Relaxed structures: I4/mmm K2HgO2(110) on P42/mnm TiO2(101)

2 cells of K2HgO2(110) on 3 of TiO2(101), with [1-10] along [10-1]; the film is strained by +0.1% and −1.6% in the plane and +0.3% along its normal. The learned potential PET-MAD placed the film on the substrate, for up to three pairs of terminations. DFT then relaxed up to 6 Å on each side of the interface, with the rest of the substrate held and the rest of the film rigid, and the same atoms of each slab alone.

The interface (14 Hg, 28 K, 124 O and 48 Ti atoms), relaxed in r2SCAN+rVV10:
214
Lattice="0 5.4581 0 -13.7624 0 0 0 0 51.2" pbc="T T F"
O -12.801 1.795 6.874
O -8.214 1.795 6.874
O -3.626 1.795 6.874
O -12.432 4.523 6.875
O -7.845 4.523 6.875
O -3.257 4.523 6.875
Ti -13.534 0.342 7.679
Ti -8.947 0.342 7.679
Ti -4.359 0.342 7.679
Ti -11.697 3.07 7.679
Ti -7.109 3.07 7.679
Ti -2.522 3.07 7.679
O -10.566 1.435 8.318
O -5.978 1.435 8.318
O -1.391 1.435 8.318
O -10.079 4.165 8.32
O -5.492 4.165 8.32
O -0.904 4.165 8.32
O -12.839 0.213 9.351
O -8.252 0.213 9.351
O -3.664 0.213 9.351
O -12.393 2.943 9.351
O -7.805 2.943 9.351
O -3.218 2.943 9.351
Ti -11.362 1.361 10.031
Ti -6.774 1.361 10.031
Ti -2.187 1.361 10.031
Ti -9.282 4.089 10.029
Ti -4.694 4.089 10.029
Ti -0.107 4.089 10.029
O -10.088 2.569 10.82
O -5.501 2.569 10.82
O -0.913 2.569 10.82
O -10.556 5.298 10.82
O -5.969 5.298 10.82
O -1.381 5.298 10.82
O -12.358 1.347 11.789
O -7.771 1.347 11.789
O -3.183 1.347 11.789
O -12.872 4.076 11.79
O -8.284 4.076 11.79
O -3.697 4.076 11.79
Ti -9.175 2.554 12.557
Ti -4.588 2.554 12.557
Ti 0 2.554 12.557
Ti -11.469 5.283 12.557
Ti -6.881 5.283 12.557
Ti -2.294 5.283 12.557
O -10.073 0.998 13.313
O -5.485 0.998 13.313
O -0.898 0.998 13.313
O -10.571 3.727 13.313
O -5.983 3.727 13.313
O -1.396 3.727 13.313
O -12.864 2.507 14.286
O -8.277 2.507 14.286
O -3.689 2.507 14.286
O -12.367 5.237 14.286
O -7.779 5.237 14.286
O -3.192 5.237 14.286
Ti -9.175 0.952 15.043
Ti -4.588 0.952 15.043
Ti 0 0.952 15.043
Ti -11.469 3.681 15.043
Ti -6.881 3.681 15.043
Ti -2.294 3.681 15.043
O -10.571 2.125 15.799
O -5.983 2.125 15.799
O -1.396 2.125 15.799
O -10.073 4.854 15.799
O -5.485 4.854 15.799
O -0.898 4.854 15.799
O -12.864 0.905 16.772
O -8.277 0.905 16.772
O -3.689 0.905 16.772
O -12.367 3.634 16.772
O -7.779 3.634 16.772
O -3.192 3.634 16.772
Ti -11.469 2.078 17.528
Ti -6.881 2.078 17.528
Ti -2.294 2.078 17.528
Ti -9.175 4.807 17.528
Ti -4.588 4.807 17.528
Ti 0 4.807 17.528
O -10.571 0.522 18.285
O -5.983 0.522 18.285
O -1.396 0.522 18.285
O -10.073 3.251 18.285
O -5.485 3.251 18.285
O -0.898 3.251 18.285
O -12.367 2.032 19.258
O -7.779 2.032 19.258
O -3.192 2.032 19.258
O -12.864 4.761 19.258
O -8.277 4.761 19.258
O -3.689 4.761 19.258
Ti -11.469 0.476 20.014
Ti -6.881 0.476 20.014
Ti -2.294 0.476 20.014
Ti -9.175 3.205 20.014
Ti -4.588 3.205 20.014
Ti 0 3.205 20.014
O -10.045 1.654 20.768
O -5.47 1.659 20.781
O -0.893 1.658 20.783
O -10.586 4.388 20.781
O -6.011 4.383 20.767
O -1.401 4.387 20.784
O -7.799 0.43 21.733
O -12.375 0.478 21.731
O -8.257 3.159 21.733
O -3.681 3.206 21.732
O -3.165 0.449 21.764
O -12.891 3.179 21.764
Ti -9.092 1.62 22.491
Ti -4.401 1.669 22.465
Ti -6.965 4.349 22.492
Ti -11.654 4.399 22.464
Ti -0.084 1.627 22.618
Ti -2.209 4.356 22.617
O -5.532 0.08 23.131
O -10.524 2.811 23.133
O -0.846 0.017 23.246
O -10.105 0.079 23.216
O -1.448 2.745 23.246
O -5.951 2.807 23.216
O -8.259 1.592 24.236
O -7.796 4.321 24.237
O -12.81 1.603 24.279
O -3.731 1.552 24.258
O -12.325 4.283 24.257
O -3.246 4.33 24.279
Ti -11.255 2.619 24.747
Ti -4.802 5.344 24.746
Ti -6.687 2.623 24.853
Ti -9.368 5.356 24.854
Ti -2.321 2.614 25.205
Ti -13.735 5.342 25.206
O -1.304 1.178 25.61
O -0.989 3.906 25.61
O -5.894 1.211 25.679
O -10.434 1.266 25.703
O -10.163 3.946 25.682
O -5.622 3.99 25.705
O -2.946 2.71 26.993
O -13.11 5.431 26.993
K -2.383 5.323 27.548
K -13.679 2.581 27.551
Hg -4.833 2.61 27.688
Hg -11.221 5.356 27.689
K -9.181 2.616 27.868
K -6.873 5.317 27.865
O -6.702 2.581 28.216
O -9.352 5.349 28.215
O -13.514 2.576 30.321
O -2.528 5.391 30.318
Hg -11.542 2.618 30.525
K -2.312 2.65 30.538
K -13.729 5.314 30.538
Hg -4.5 5.341 30.523
K -6.978 2.573 30.707
O -9.604 2.665 30.729
O -6.437 5.282 30.728
K -9.063 5.375 30.704
O -9.502 0.077 33.343
O -6.538 2.421 33.349
K -0.047 2.544 33.346
Hg -4.58 2.619 33.347
K -9.114 2.683 33.347
O -2.621 2.806 33.343
O -13.419 5.151 33.349
Hg -11.461 5.348 33.347
K -6.928 5.273 33.346
K -2.233 5.412 33.347
O -2.621 0.077 36.078
O -13.419 2.421 36.084
K -6.928 2.544 36.081
Hg -11.461 2.619 36.082
K -2.233 2.683 36.082
O -9.502 2.806 36.078
O -6.538 5.151 36.084
Hg -4.58 5.348 36.082
K -0.047 5.273 36.081
K -9.114 5.412 36.082
O -9.502 0.077 38.813
O -6.538 2.421 38.82
K -0.047 2.544 38.816
Hg -4.58 2.619 38.817
K -9.114 2.683 38.817
O -2.621 2.806 38.813
O -13.419 5.151 38.82
Hg -11.461 5.348 38.817
K -6.928 5.273 38.816
K -2.233 5.412 38.817
K -6.923 2.573 41.548
K -2.245 2.664 41.548
K -0.042 5.302 41.548
K -9.126 5.393 41.548
O -13.433 2.561 41.582
Hg -11.465 2.621 41.574
O -9.499 2.676 41.579
O -6.552 5.29 41.582
Hg -4.584 5.35 41.574
O -2.618 5.405 41.579
K -9.109 2.641 44.312
O -6.554 2.593 44.282
Hg -4.59 2.623 44.29
O -2.626 2.644 44.276
K -0.067 2.598 44.311
O -13.436 5.322 44.282
K -6.948 5.327 44.311
Hg -11.471 5.352 44.29
O -9.507 5.373 44.276
K -2.228 5.37 44.312

The strained slab of I4/mmm K2HgO2(110) alone (14 Hg, 28 K and 28 O atoms), relaxed in r2SCAN+rVV10:
70
Lattice="0 5.4581 0 -13.7624 0 0 0 0 30.24" pbc="T T F"
K -9.1 2.632 6.9
O -6.546 2.592 6.948
Hg -4.584 2.616 6.939
O -2.622 2.639 6.947
K -0.067 2.6 6.902
O -13.427 5.321 6.948
Hg -11.465 5.346 6.939
K -6.949 5.33 6.901
O -9.503 5.37 6.946
K -2.218 5.36 6.901
O -13.424 2.56 9.628
Hg -11.461 2.615 9.632
O -9.498 2.671 9.628
O -6.543 5.289 9.628
Hg -4.579 5.344 9.632
O -2.616 5.398 9.628
K -6.905 2.576 9.657
K -2.255 2.653 9.654
K -0.023 5.305 9.657
K -9.136 5.383 9.654
O -9.496 0.074 12.383
O -6.532 2.418 12.39
K -0.041 2.541 12.387
Hg -4.574 2.616 12.387
K -9.108 2.68 12.387
O -2.615 2.803 12.383
O -13.413 5.147 12.39
Hg -11.455 5.345 12.387
K -6.922 5.27 12.387
K -2.227 5.409 12.387
O -2.615 0.074 15.118
O -13.413 2.418 15.125
K -6.922 2.541 15.122
Hg -11.455 2.616 15.123
K -2.227 2.68 15.122
O -9.496 2.803 15.118
O -6.532 5.147 15.125
Hg -4.574 5.345 15.123
K -0.041 5.27 15.122
K -9.108 5.409 15.122
O -9.496 0.074 17.853
O -6.532 2.418 17.86
K -0.041 2.541 17.857
Hg -4.574 2.616 17.858
K -9.108 2.68 17.857
O -2.615 2.803 17.853
O -13.413 5.147 17.86
Hg -11.455 5.345 17.858
K -6.922 5.27 17.857
K -2.227 5.409 17.857
O -13.427 2.558 20.623
Hg -11.459 2.617 20.614
K -6.917 2.57 20.588
O -9.493 2.673 20.619
K -2.239 2.66 20.588
O -6.546 5.287 20.623
Hg -4.578 5.346 20.614
K -0.036 5.299 20.588
K -9.12 5.389 20.588
O -2.612 5.402 20.619
O -6.548 2.59 23.322
Hg -4.584 2.62 23.331
O -2.62 2.64 23.316
O -13.43 5.319 23.322
Hg -11.465 5.349 23.331
O -9.501 5.37 23.316
K -9.103 2.638 23.352
K -0.061 2.595 23.352
K -6.942 5.324 23.352
K -2.222 5.367 23.352
